Relaxed point defects in WRu2 (Cmcm)

Each is one defect in a periodic cell, named by the atoms that it adds and removes. Nearby atoms may have rearranged, and its site needn't be the most stable one. Unless it was free, the lattice is the bulk crystal's, which may come from another functional.

One W vacancy (Ru32W15), relaxed in r2SCAN:
47
Lattice="0 -9.4985 0 8.2824 4.7493 0 0 -4.7493 8.7252" pbc="T T T"
Ru 2.721 -7.965 1.091
W 4.169 -5.607 1.091
Ru 1.385 -5.542 1.091
Ru 6.883 -5.532 1.091
W 0 -3.239 1.091
Ru 2.741 -3.179 1.091
Ru 5.562 -3.216 1.091
W 4.113 -0.858 1.091
Ru 1.399 -0.783 1.091
Ru 6.898 -0.793 1.091
Ru 5.542 1.571 1.091
Ru 1.342 -8.632 3.232
W 0 -6.366 3.213
Ru 6.941 -3.883 3.232
W 0 -11.023 3.251
W 4.185 -8.636 3.268
Ru 2.749 -6.318 3.262
Ru 5.538 -6.338 3.293
Ru 1.388 -3.957 3.28
W 4.097 -3.887 3.268
Ru 2.744 -1.588 3.293
Ru 5.533 -1.569 3.262
Ru 6.895 0.792 3.28
Ru 1.391 -10.289 5.442
Ru 2.736 -7.937 5.403
Ru 6.892 -5.54 5.442
W 0 -3.215 5.363
Ru 5.546 -3.188 5.403
W 0 -7.964 5.543
Ru 5.546 -7.937 5.503
W 4.141 -5.605 5.453
Ru 1.391 -5.54 5.465
Ru 2.736 -3.188 5.503
W 4.141 -0.856 5.453
Ru 6.892 -0.79 5.465
Ru 2.749 -11.067 7.645
Ru 1.388 -8.707 7.626
W 4.097 -8.636 7.638
Ru 2.744 -6.338 7.614
Ru 5.533 -6.318 7.645
Ru 6.895 -3.957 7.626
W 4.185 -3.887 7.638
Ru 5.538 -1.588 7.614
W 0 -11.115 7.693
Ru 6.941 -8.632 7.674
W 0 -6.274 7.656
Ru 1.342 -3.883 7.674
